Relaxed structures: amorphous SiO2/HfO2 with an oxide layer of 75% Mo and 25% Ga

Each slab has the added oxide between SiO2 below and HfO2 above. Learned potentials melted, quenched and relaxed it. DFT then relaxed only its middle, for up to 12 steps.

A slab (Ga2Hf24Mo6O117Si24), relaxed in r2SCAN:
173
Lattice="10.5 0 0 0 10.5 0 0 0 30" pbc="T T F"
O 0.204 5.249 5.084
O 2.096 7.242 5.217
O 9.776 2.42 5.338
O 10 7.893 5.439
O 7.37 8.236 5.422
O 7.091 1.838 5.484
O 8.949 10.359 5.548
O 4.869 7.239 5.553
Si 0.604 6.722 5.704
Si 10.411 3.842 5.92
Si 8.625 1.405 5.97
Si 8.78 8.806 6.021
O 4.255 3.054 6.089
Si 3.409 7.758 6.062
O 3.461 9.398 6.086
Si 6.324 7.329 6.274
Si 5.748 2.313 6.372
O 1.421 3.504 6.503
O 7.015 5.874 6.464
O 9.135 4.276 6.833
O 5.224 0.851 6.893
Si 2.862 2.906 7.01
Si 3.783 0.12 7.117
O 2.651 1.291 7.08
O 6.499 3.457 7.244
Si 7.624 4.631 7.288
O 0.657 6.54 7.322
O 3.221 7.095 7.54
O 8.755 1.414 7.613
O 6.136 8.044 7.738
O 8.639 8.682 7.669
Si 1.826 6.92 8.363
O 3.176 3.6 8.469
Si 7.291 8.768 8.628
O 3.758 9.966 8.578
O 7.843 4.937 8.851
O 7.026 10.352 8.876
Si 8.161 1.023 9.067
O 1.727 8.305 9.21
O 1.899 5.708 9.393
Si 2.604 9.607 9.671
O 9.314 0.178 9.798
O 1.48 0.264 9.83
Si 2.744 4.405 9.805
O 7.749 2.417 9.864
O 7.562 7.762 9.916
Si 8.113 4.015 10.135
O 9.674 4.088 10.549
Si 0.118 0.333 10.698
O 1.769 3.539 10.741
O 4.026 4.905 10.679
O 4.839 1.724 10.97
O 7.279 4.999 11.136
Si 7.205 6.677 11.098
O 3.303 9.474 11.147
O 5.619 6.942 11.334
O 10.498 1.764 11.384
Si 0.32 3.331 11.396
Si 4.321 6.081 11.744
O 3.021 7.056 11.829
O 0.065 9.708 11.863
O 6.47 10.434 12.151
O 8.172 6.981 12.371
Mo 5.446 1.239 12.471
Si 3.173 8.536 12.464
O 3.672 3.313 12.938
O 0.266 3.715 12.957
O 6.511 2.523 13.251
O 4.544 5.692 13.321
Si 0.5 9.778 13.416
O 1.954 9.014 13.452
O 4.417 8.508 13.557
O 4.146 0.518 13.724
Si 8.185 6.531 13.931
O 0.556 0.789 13.954
O 1.845 5.547 14.171
Mo 3.167 4.232 14.272
O 7.211 5.229 14.29
O 9.731 6.319 14.395
O 9.942 9.003 14.404
Hf 0.23 2.614 14.59
Ga 7.217 3.41 14.649
O 7.164 7.632 14.645
Hf 5.4 6.727 14.914
O 2.231 2.986 15.075
Si 0.595 5.934 15.243
Mo 4.044 9.801 15.157
O 8.872 2.988 15.28
O 8.214 0.24 15.627
O 4.371 4.723 15.591
O 4.194 8.094 15.931
O 2.517 10.288 15.922
O 0.26 4.53 15.99
O 5.32 0.038 16.082
Mo 9.178 9.278 16.103
O 6.339 2.844 16.236
O 1.26 7.021 16.227
O 0.394 1.936 16.59
O 8.909 7.553 16.658
O 6.016 6.087 16.764
O 0.08 9.789 16.965
Ga 5.527 4.29 17.07
Hf 7.019 0.976 17.208
Hf 9.455 3.528 17.34
Mo 1.686 0.968 17.459
O 3.048 1.961 17.488
O 7.818 9.522 17.646
O 8.181 4.909 17.816
Hf 7.574 6.756 17.941
Hf 2.048 7.924 17.894
O 8.447 1.99 17.988
O 2.33 9.867 18.468
O 5.174 3.97 18.765
O 6.236 0.486 19.045
O 0.914 1.246 19.039
O 0.173 4.048 18.998
O 0.56 7.622 18.993
O 6.057 7.806 19.025
O 3.347 7.173 19.144
Hf 7.449 9.283 19.646
O 8.415 7.309 19.685
O 2.683 4.394 20.207
Hf 2.073 0.28 20.455
O 3.501 1.786 20.46
Mo 0.987 4.172 20.549
Hf 4.699 7.688 20.483
Hf 4.714 3.962 20.632
O 3.714 9.628 20.64
O 9.072 9.591 20.582
Hf 5.121 0.689 20.744
Hf 10.101 7.909 20.685
O 5.388 5.83 21.065
O 0.94 2.509 21.214
O 5.965 2.482 21.22
O 0.572 5.844 21.19
O 6.125 9.335 21.205
O 1.028 9.306 21.251
O 4.739 0.635 22.864
O 9.991 0.637 22.863
O 4.739 4.136 22.866
O 9.99 4.135 22.86
O 4.74 7.635 22.862
O 9.989 7.641 22.862
O 2.018 0.64 23.057
O 7.268 0.633 23.063
O 2.018 4.139 23.059
O 7.266 4.132 23.059
O 2.017 7.641 23.055
O 7.267 7.637 23.061
Hf 0.904 2.389 23.346
Hf 6.152 2.383 23.349
Hf 0.903 5.89 23.343
Hf 6.153 5.884 23.348
Hf 0.901 9.39 23.343
Hf 6.153 9.385 23.349
Hf 3.487 0.637 24.449
Hf 8.74 4.134 24.446
Hf 3.487 7.638 24.446
Hf 8.74 7.637 24.449
Hf 8.741 0.634 24.451
Hf 3.489 4.138 24.45
O 4.784 2.385 24.823
O 10.035 2.388 24.819
O 4.786 5.889 24.822
O 10.036 5.889 24.816
O 4.778 9.385 24.816
O 10.031 9.39 24.818
O 2.342 2.389 24.875
O 7.593 2.386 24.876
O 2.343 5.89 24.87
O 7.595 5.884 24.871
O 2.337 9.389 24.873
O 7.588 9.386 24.881

A slab (Ga2Hf24Mo6O117Si24), relaxed in r2SCAN:
173
Lattice="10.5 0 0 0 10.5 0 0 0 30" pbc="T T F"
O 5.003 0.852 5.146
O 7.592 0.254 5.156
O 8.409 8.034 5.161
O 2.281 0.068 5.432
O 10.147 10.115 5.382
O 7.334 5.437 5.533
O 4.732 4.597 5.596
O 6.743 2.852 5.701
Si 8.635 9.6 5.683
Si 6.46 1.243 5.816
Si 3.574 0.929 5.944
O 3.147 2.494 5.899
O 2.041 4.934 5.869
O 9.927 5.965 5.966
Si 8.407 6.592 5.992
Si 6.264 4.363 6.151
Si 3.355 4.049 6.284
Si 0.918 10.482 6.33
Si 0.693 5.272 6.737
O 0.814 1.424 7.053
O 8.428 9.501 7.293
O 3.861 0.274 7.42
O 6.341 0.931 7.409
O 0.218 3.897 7.402
O 7.872 6.981 7.484
O 0.94 9.397 7.534
O 5.873 8.886 7.599
O 6.105 4.55 7.783
O 3.555 4.084 7.91
O 1.153 6.205 7.965
Si 7.405 8.448 7.988
Si 0.314 2.493 8.143
Si 5.293 10.36 8.061
O 9.287 2.164 8.536
Si 4.897 4.13 8.823
Si 0.547 9.39 9.119
O 9.728 10.266 9.404
O 1.255 2.519 9.465
O 5.324 2.759 9.526
Si 0.893 6.454 9.523
O 0.216 7.902 9.62
O 7.516 8.455 9.592
O 5.236 0.159 9.655
Si 9.071 1.173 9.815
O 4.302 7.987 9.932
O 4.699 5.266 9.956
O 1.765 9.908 10.05
O 7.521 1.209 10.19
O 10.371 5.438 10.233
Si 5.949 1.48 10.272
O 2.281 6.269 10.314
Si 3.846 6.508 10.518
O 9.932 1.643 11.111
Si 0.931 2.28 11.052
Si 7.474 8.227 11.197
O 7.361 6.617 11.485
Si 4.566 8.518 11.491
Si 2.045 10.204 11.629
O 2.046 1.337 11.729
Si 10.269 4.835 11.73
O 5.622 1.756 11.849
O 8.723 4.339 11.832
O 6.095 8.91 11.77
O 0.853 3.654 11.876
O 8.702 8.929 11.903
O 3.553 9.677 11.977
O 4.176 6.996 12.066
O 3.648 3.856 12.345
Si 7.588 5.331 12.431
O 6.252 4.394 12.5
O 1.004 9.59 12.664
O 0.02 5.867 12.944
Mo 4.977 3.087 12.971
Ga 9.85 9.201 13.252
O 8.097 5.814 13.908
O 4.088 1.746 13.965
Si 9.647 6.292 14.276
O 9.086 0.058 14.416
O 9.838 7.866 14.466
O 4.863 9.054 14.635
O 5.566 3.619 14.793
O 4.86 6.497 15.136
Hf 4.468 0.422 15.307
O 6.412 0.761 15.632
O 10.158 5.562 15.638
Mo 3.731 8.095 15.782
Mo 5.574 5.05 15.91
O 2.849 9.666 15.866
Mo 8.06 10.486 15.87
O 2.288 7.005 15.967
O 1.927 3.296 16.112
O 7.746 8.874 16.187
O 7.1 5.304 16.58
Ga 0.749 6.406 16.779
O 3.839 1.343 17.095
O 8.836 0.761 17.317
O 4.497 4.597 17.256
O 4.559 8.145 17.311
O 1.006 0.98 17.371
Mo 2.198 2.246 17.391
O 10.297 7.908 17.519
O 0.888 5.718 18.506
O 0.678 2.978 18.781
O 8.206 9.183 18.845
Hf 9.901 1.309 19
O 3.171 2.874 18.977
O 8.638 3.001 19.047
O 5.718 2.828 19.08
O 3.405 6.396 19.112
O 5.884 6.424 19.075
Mo 9.65 8.207 19.122
O 5.713 9.919 19.059
O 8.831 6.4 19.173
O 3.165 9.888 19.169
Hf 4.718 4.716 19.321
O 0.073 9.866 19.311
Hf 4.613 1.091 19.394
Hf 9.879 4.61 19.375
Hf 4.595 8.133 19.411
O 0.717 7.875 20.354
Hf 7.194 2.849 20.517
Hf 1.99 6.282 20.462
Hf 1.785 9.801 20.539
O 0.847 1.2 20.616
Hf 1.937 2.88 20.614
Hf 7.253 6.401 20.574
Hf 7.154 9.851 20.567
O 8.601 1.003 20.712
O 0.771 4.602 20.838
O 6.139 4.629 20.797
O 6.067 1.109 20.873
O 6.035 8.135 20.883
O 3.368 1.227 21.012
O 3.365 4.569 20.953
O 8.61 4.634 21.024
O 3.214 8.092 21.014
O 8.608 8.151 21.031
O 2.197 2.861 22.653
O 7.445 2.865 22.664
O 2.194 6.365 22.657
O 7.441 6.367 22.669
O 2.192 9.856 22.653
O 7.44 9.86 22.666
O 4.725 2.86 22.854
O 9.973 2.862 22.858
O 4.724 6.361 22.851
O 9.97 6.362 22.858
O 4.721 9.858 22.859
O 9.968 9.858 22.862
Hf 3.612 1.109 23.136
Hf 8.86 1.11 23.147
Hf 3.61 4.61 23.135
Hf 3.607 8.109 23.138
Hf 8.858 4.611 23.15
Hf 8.854 8.11 23.152
Hf 0.95 2.858 24.241
Hf 6.195 2.859 24.247
Hf 0.945 6.359 24.243
Hf 0.948 9.856 24.242
Hf 6.189 6.359 24.251
Hf 6.194 9.858 24.251
O 2.243 1.107 24.607
O 7.49 1.112 24.619
O 2.243 4.606 24.61
O 7.49 4.607 24.625
O 2.243 8.112 24.617
O 7.49 8.114 24.63
O 5.048 1.111 24.67
O 10.303 1.11 24.67
O 5.047 4.612 24.667
O 10.302 4.612 24.672
O 5.046 8.106 24.67
O 10.301 8.107 24.674

A slab (Ga2Hf24Mo6O117Si24), relaxed in r2SCAN:
173
Lattice="10.5 0 0 0 10.5 0 0 0 31" pbc="T T F"
O 1.678 7.81 5.489
O 2.26 10.498 5.722
O 1.025 2.388 5.932
O 1.518 5.007 5.987
O 9.948 6.637 5.955
O 4.038 8.484 6.141
Si 2.509 8.99 6.247
O 7.526 5.428 6.26
Si 1.042 6.544 6.271
Si 2.102 1.363 6.597
O 3.497 2.172 6.587
O 5.216 6.1 6.622
O 5.687 0.768 6.747
O 5.747 3.474 6.662
Si 0.705 3.779 6.707
O 9.637 4.157 6.68
Si 9.001 5.64 6.809
Si 6.244 4.941 7.108
Si 4.938 7.596 7.15
Si 4.978 2.168 7.202
O 6.199 8.6 7.422
O 2.074 9.091 7.8
O 1.365 6.654 7.87
Si 6.011 10.142 7.888
O 1.629 1.094 8.146
O 0.963 3.523 8.309
O 8.922 6.267 8.301
O 4.189 7.248 8.518
O 7.383 0.137 8.556
O 9.574 1.588 8.605
O 6.573 4.87 8.715
O 4.911 2.234 8.845
Si 1.471 7.997 8.795
Si 0.591 2.062 8.949
O 4.709 10.22 8.914
O 10.448 8.305 9.222
Si 8.236 1.189 9.424
O 7.306 2.477 9.538
Si 9.213 7.276 9.571
Si 4.247 1.041 9.759
Si 6.982 3.97 10.018
Si 3.87 7.19 10.061
O 2.409 7.911 10.132
O 7.795 7.936 10.095
O 3.67 5.655 10.427
O 0.931 1.976 10.509
O 8.332 4.395 10.775
O 9.854 6.473 10.8
O 5.168 7.736 10.803
O 8.603 0.591 10.896
O 3.044 3.326 10.974
O 5.683 3.944 10.986
Si 4.181 4.433 11.305
Si 6.7 7.806 11.335
Si 1.518 3.106 11.529
O 0.448 4.308 11.52
Si 9.542 5.116 11.593
O 7.091 6.554 12.251
O 6.541 9.103 12.288
Si 9.146 0.364 12.431
O 10.086 9.555 12.621
O 9.927 1.701 12.913
O 4.135 4.868 12.856
O 1.79 2.652 13.04
O 9.116 5.423 13.113
O 7.944 0.199 13.54
Si 7.915 6.349 13.773
Si 7.16 9.308 13.777
Si 0.694 1.856 13.939
O 8.047 7.976 14.104
O 1.405 0.463 14.333
Ga 0.346 9.439 14.293
O 6.595 5.567 14.457
Mo 4.801 5.18 14.554
O 6.084 9.443 15.01
O 1.338 8.105 15.085
O 0.229 2.721 15.188
O 3.896 6.459 15.203
O 4.501 3.754 15.437
O 8.802 6.066 15.4
O 9.778 10.106 15.659
O 6.383 1.307 16.234
O 3.35 9.464 16.383
O 7.125 3.902 16.83
Mo 2.112 8.352 16.753
Ga 0.562 2.989 16.9
Mo 6.014 9.537 16.9
Mo 9.42 5.887 17.031
O 2.145 3.984 17.057
O 0.437 6.669 17.093
O 9.753 4.159 17.398
O 5.551 7.931 17.424
O 7.695 9.597 17.414
Mo 6.735 2.419 17.511
Hf 9.752 10.476 17.53
O 4.676 5.247 17.563
O 0.878 9.238 17.749
O 0.652 1.469 17.898
O 3.003 7.264 17.87
O 8.347 1.57 18.038
O 5.099 0.026 18.064
O 4.707 2.551 18.055
Mo 3.568 4.017 18.099
O 8.266 6.797 18.087
Hf 4.721 6.831 19.111
O 6.63 2.68 19.542
O 2.664 2.833 19.526
O 3.378 5.157 19.611
O 9.834 10.488 19.742
O 6.25 5.385 19.815
O 2.868 0.204 19.895
Hf 4.675 1.16 19.887
O 9.64 5.448 19.902
O 6.532 0.259 20.047
Hf 1.151 1.506 20.041
O 9.942 2.627 19.993
O 6.28 7.911 19.979
Hf 7.94 6.504 20.1
Hf 8.232 1.512 20.234
O 3.792 7.833 20.537
O 4.631 2.697 21.244
O 1.083 8.19 21.234
Hf 6.288 4.015 21.331
Hf 9.896 4.141 21.341
O 8.396 8.112 21.259
Hf 2.785 9.24 21.339
Hf 2.947 4.073 21.358
Hf 6.567 9.309 21.358
Hf 10.001 9.293 21.407
O 8.058 2.903 21.646
O 1.283 2.81 21.653
O 4.691 10.337 21.734
O 1.078 0.217 21.798
O 1.19 5.221 21.824
O 8.223 0.107 21.862
O 4.628 5.185 21.94
O 8.009 5.38 21.861
O 2.895 4.15 23.501
O 6.397 4.15 23.502
O 9.897 4.152 23.504
O 2.897 9.4 23.49
O 6.394 9.403 23.491
O 9.897 9.406 23.488
O 2.896 1.427 23.685
O 6.396 1.427 23.688
O 9.896 1.431 23.686
O 2.897 6.674 23.696
O 6.397 6.675 23.694
O 9.897 6.677 23.684
Hf 1.145 0.312 23.972
Hf 4.645 0.31 23.97
Hf 8.146 0.313 23.971
Hf 1.145 5.56 23.985
Hf 4.646 5.56 23.986
Hf 8.147 5.559 23.986
Hf 2.896 2.893 25.08
Hf 6.396 2.892 25.082
Hf 9.896 2.893 25.084
Hf 2.897 8.149 25.077
Hf 6.397 8.149 25.077
Hf 9.897 8.147 25.071
O 1.145 9.438 25.443
O 4.644 9.44 25.444
O 8.143 9.439 25.44
O 1.146 1.743 25.503
O 4.644 1.744 25.501
O 8.146 1.744 25.505
O 1.147 4.186 25.457
O 4.645 4.186 25.455
O 8.145 4.185 25.458
O 1.141 6.998 25.506
O 4.647 6.999 25.509
O 8.15 7 25.506

A slab (Ga2Hf24Mo6O117Si24), relaxed in r2SCAN:
173
Lattice="10.5 0 0 0 10.5 0 0 0 30" pbc="T T F"
O 0.426 2.668 5.04
O 5.72 2.302 5.105
O 3.056 2.138 5.162
O 8.345 2.953 5.193
O 6.562 4.777 5.671
Si 6.883 3.196 5.8
Si 9.728 3.36 5.901
Si 4.426 1.811 5.953
Si 1.737 2.535 5.996
O 10.031 4.957 6.026
O 4.343 6.039 5.995
O 3.531 8.483 6.074
O 1.696 6.511 6.174
O 4.562 0.267 6.33
Si 3.181 6.99 6.575
Si 5.746 5.693 6.72
O 1.871 3.975 6.764
Si 0.891 5.282 6.866
O 1.403 1.349 7.072
O 6.633 6.939 7.208
Si 4.098 9.515 7.196
O 4.299 2.592 7.376
O 6.863 2.815 7.395
O 9.836 2.84 7.455
O 9.449 0.381 7.93
Si 0.095 1.511 8.028
O 5.412 4.876 8.081
O 5.341 8.984 8.085
Si 5.512 3.273 8.195
O 3.284 7.019 8.21
O 7.892 8.933 8.257
O 2.936 9.624 8.348
O 0.522 5.616 8.404
Si 6.588 8.017 8.412
Si 8.46 10.215 9
Si 2.7 8.252 9.194
O 1.116 8.376 9.413
O 7.289 0.678 9.499
O 0.777 1.577 9.525
Si 9.834 5.721 9.535
O 9.389 7.27 9.525
O 8.31 5.095 9.604
O 5.629 2.718 9.685
O 6.543 7.221 9.809
O 9.391 9.735 10.227
Si 10.259 8.393 10.268
Si 6.609 1.728 10.514
Si 7.271 5.979 10.575
O 3.337 8.177 10.679
Si 1.505 1.357 10.949
O 0.054 5.389 10.948
O 6.108 4.996 11.137
O 2.994 0.683 11.152
O 7.768 2.494 11.325
O 5.598 0.922 11.489
O 3.67 4.402 11.649
O 1.562 2.804 11.693
O 0.554 0.345 11.798
O 0.058 7.943 11.791
O 7.981 6.542 11.911
Si 4.952 5.227 12.226
Si 0.461 6.395 12.171
O 2.062 6.366 12.201
Si 3.192 7.524 12.17
Si 4.202 0.879 12.262
O 4.612 6.793 12.425
Si 2.781 3.422 12.543
O 8.522 10.388 12.731
O 3.76 2.238 13.062
Ga 8.095 2.527 13.065
Mo 10.085 0.236 13.349
O 2.789 8.49 13.38
Ga 8.473 5.827 13.469
O 10.284 5.924 13.546
O 4.495 10.386 13.539
O 5.256 4.658 13.706
O 9.69 1.93 13.819
O 2.192 4.148 13.909
O 6.653 1.846 14.036
O 7.891 4.151 13.971
O 1.229 0.248 14.425
O 9.861 9.095 14.391
O 7.994 7.04 14.905
Hf 2.717 9.668 14.955
Hf 5.81 0.325 15.088
Hf 6.152 3.608 15.092
Si 8.635 8.59 15.264
O 7.409 9.627 15.403
Mo 2.306 4.218 15.73
O 3.749 0.72 15.876
O 4.818 8.952 15.989
O 4.058 3.786 16.065
O 1.487 2.874 16.317
O 5.939 1.897 16.393
O 1.499 5.678 16.376
O 7.002 4.725 16.466
O 2.06 8.528 16.516
O 9.337 8.037 16.667
Hf 7.973 6.309 16.863
O 4.069 6.418 16.939
Hf 4.162 1.952 17.394
Hf 0.749 7.4 17.429
Mo 4.795 7.859 17.393
O 9.465 0.567 17.478
O 6.531 7.424 17.657
O 9.589 5.846 17.946
O 4.253 0.47 18.672
O 3.11 3.134 18.677
O 5.703 2.811 18.849
O 0.23 9.011 18.867
Mo 9.478 10.444 19.028
O 0.405 3.804 19.108
O 4.32 8.387 19.102
O 1.397 6.84 19.228
O 7.977 9.379 19.199
O 8.003 4.203 19.391
Mo 9.577 4.873 19.666
O 8.169 1.495 19.779
O 4.01 5.723 19.937
O 0.111 0.952 20.037
Mo 6.763 2.46 20.218
Hf 4.034 3.849 20.227
Hf 4.03 0.006 20.513
O 9.496 6.6 20.52
O 6.484 6.663 20.51
Hf 1.055 2.59 20.729
Hf 0.768 8.028 20.65
Hf 4.673 7.306 20.816
Hf 7.758 8.118 20.782
O 5.721 1.21 20.896
O 2.708 1.375 20.851
O 2.65 8.934 21.137
O 5.998 3.864 21.218
O 5.909 9.084 21.226
O 9.592 9.099 21.246
O 9.836 3.919 21.272
O 2.39 4.018 21.287
O 0.804 2.616 22.881
O 4.307 2.616 22.878
O 7.814 2.614 22.881
O 0.804 7.867 22.87
O 4.306 7.868 22.871
O 7.809 7.863 22.873
O 0.802 5.141 23.073
O 4.304 5.14 23.074
O 7.807 5.14 23.073
O 0.804 10.394 23.065
O 4.308 10.394 23.067
O 7.807 10.391 23.062
Hf 2.552 4.026 23.363
Hf 6.055 4.028 23.365
Hf 9.554 4.023 23.368
Hf 2.554 9.28 23.351
Hf 6.056 9.277 23.354
Hf 9.555 9.273 23.351
Hf 0.804 1.359 24.46
Hf 4.307 1.363 24.46
Hf 7.808 1.356 24.46
Hf 0.803 6.615 24.457
Hf 4.303 6.616 24.457
Hf 7.805 6.613 24.459
O 2.557 2.653 24.835
O 6.054 2.654 24.834
O 9.556 2.651 24.843
O 2.551 7.907 24.823
O 6.051 7.908 24.829
O 9.555 7.905 24.829
O 2.555 0.212 24.879
O 6.059 0.212 24.883
O 9.553 0.207 24.881
O 2.552 5.466 24.887
O 6.054 5.468 24.887
O 9.553 5.464 24.89

A slab (Ga2Hf24Mo6O117Si24), relaxed in r2SCAN:
173
Lattice="10.5 0 0 0 10.5 0 0 0 31" pbc="T T F"
O 8.34 2.939 5.495
O 9.342 5.638 5.734
O 2.795 9.296 5.925
O 4.373 0.968 6.083
O 0.444 3.66 6.093
O 0.24 7.899 6.058
Si 9.357 4.074 6.181
O 2.63 5.498 6.199
O 7.881 7.636 6.455
O 5.598 9.187 6.505
O 5.832 3.13 6.623
Si 9.432 7.019 6.602
Si 4.148 9.952 6.63
O 2.979 3.093 6.699
Si 1.805 4.212 6.824
O 5.072 6.774 6.792
Si 1.552 8.604 6.798
Si 4.413 2.364 6.931
Si 7.42 2.819 6.903
Si 6.339 7.835 7.069
Si 3.541 6.37 7.247
O 8.438 3.956 7.579
O 2.469 7.542 7.662
O 0.802 9.751 7.661
O 7.462 1.465 7.836
O 9.897 6.681 8.142
O 3.784 10.035 8.223
O 1.189 4.68 8.281
O 4.423 2.023 8.519
O 3.766 5.393 8.522
O 6.7 7.83 8.647
Si 0.62 0.262 8.9
O 9.77 1.144 8.887
O 1.883 1.278 8.901
Si 3.447 0.871 9.084
Si 0.252 5.694 9.142
Si 8.202 1.289 9.291
O 5.941 5.493 9.881
O 9.828 4.685 10.028
Si 4.337 5.19 9.987
Si 6.697 6.935 10.023
O 7.521 0.11 10.147
O 8.078 2.668 10.094
O 0.935 6.602 10.324
O 0.541 10.005 10.362
O 3.83 3.751 10.468
O 8.164 6.536 10.592
O 3.783 1.058 10.69
O 3.712 6.319 10.925
Si 8.946 5.287 11.22
O 6.06 7.824 11.169
Si 4.291 2.477 11.355
O 5.896 2.607 11.36
Si 7.46 2.751 11.581
Si 7.624 10.472 11.786
Si 0.804 6.788 11.945
Si 0.015 9.754 11.891
O 8.904 9.523 12.011
O 8.109 4.183 12.096
O 0.619 8.323 12.332
O 7.982 1.449 12.386
O 9.981 5.846 12.409
O 6.23 9.975 12.408
Si 3.62 6.478 12.531
Si 5.67 8.458 12.608
O 2.035 6.257 12.834
O 4.104 8.019 12.78
O 0.419 0.427 12.922
O 3.813 2.755 12.869
O 4.511 5.377 13.296
O 10.237 2.911 13.695
O 6.464 7.841 13.866
O 6.353 3.039 13.982
Si 0.18 1.421 14.204
Mo 4.79 3.609 14.304
Hf 9.349 4.55 14.345
O 7.652 5.602 14.399
O 4.487 10.11 14.472
O 9.355 0.88 15.109
O 1.42 1.476 15.197
Mo 6.255 6.478 15.207
O 0.167 5.499 15.445
O 4.08 2.568 15.482
O 4.444 7.476 15.531
O 5.332 4.94 15.628
O 8.646 3.513 15.919
Mo 4.262 9.226 15.896
Mo 8.546 1.807 16.509
O 6.966 7.041 16.602
O 2.79 9.963 16.699
O 6.952 1.343 16.85
Hf 2.556 1.782 16.864
O 2.091 3.803 16.905
Mo 1.212 5.348 16.975
O 5.659 9.593 16.951
O 2.295 6.633 17.071
O 4.151 1.534 18
O 9.428 1.696 17.992
O 1.388 1.171 18.337
O 0.389 8.798 18.323
Ga 5.195 0.166 18.395
O 5.846 4.978 18.477
O 0.267 5.262 18.458
Hf 1.96 9.766 18.849
O 3.962 9.32 19.08
O 3.737 4.044 19.924
Hf 10.257 1.467 20.02
O 8.899 10.274 19.978
O 5.968 0.066 20.078
O 8.985 3.334 20.064
Mo 5.311 5.05 20.05
O 4.038 6.63 20.111
O 6.45 6.918 20.054
O 9.306 6.72 20.216
Hf 10.198 8.587 20.206
O 6.104 3.14 20.313
Hf 10.298 4.835 20.466
O 1.558 7.95 20.542
Hf 5.148 8.401 20.493
O 0.937 10.398 20.484
O 1 2.988 20.588
Ga 5.301 1.63 20.961
Hf 2.707 3.528 21.598
O 6.65 5.081 21.567
O 1.402 5.263 21.573
Hf 7.809 6.84 21.611
Hf 7.73 3.276 21.655
Hf 2.731 6.817 21.67
Hf 7.828 10.345 21.689
O 6.716 8.652 21.798
O 3.809 1.825 21.917
O 9.268 1.537 21.952
O 6.723 1.504 22.134
O 9.109 5.002 22.113
O 4.005 8.409 22.079
O 9.216 8.613 22.077
O 3.934 5.095 22.188
O 2.757 3.335 23.766
O 8.009 3.335 23.756
O 2.759 6.834 23.767
O 8.01 6.834 23.756
O 2.757 10.337 23.767
O 8.008 10.336 23.757
O 0.036 3.332 23.957
O 5.283 3.33 23.962
O 0.037 6.832 23.955
O 5.284 6.83 23.96
O 0.035 10.33 23.958
O 5.283 10.331 23.962
Hf 9.423 1.581 24.242
Hf 9.422 5.081 24.241
Hf 9.423 8.581 24.241
Hf 4.17 1.581 24.254
Hf 4.17 5.08 24.253
Hf 4.172 8.58 24.252
Hf 1.505 3.33 25.349
Hf 6.76 3.33 25.343
Hf 1.505 6.83 25.349
Hf 6.759 6.83 25.343
Hf 1.506 10.33 25.349
Hf 6.76 10.329 25.344
O 2.8 1.584 25.726
O 8.053 1.583 25.714
O 2.8 5.081 25.725
O 8.052 5.083 25.712
O 2.8 8.583 25.723
O 8.052 8.582 25.711
O 0.359 1.581 25.769
O 5.613 1.58 25.775
O 0.358 5.082 25.771
O 5.612 5.08 25.774
O 0.358 8.579 25.771
O 5.612 8.579 25.774
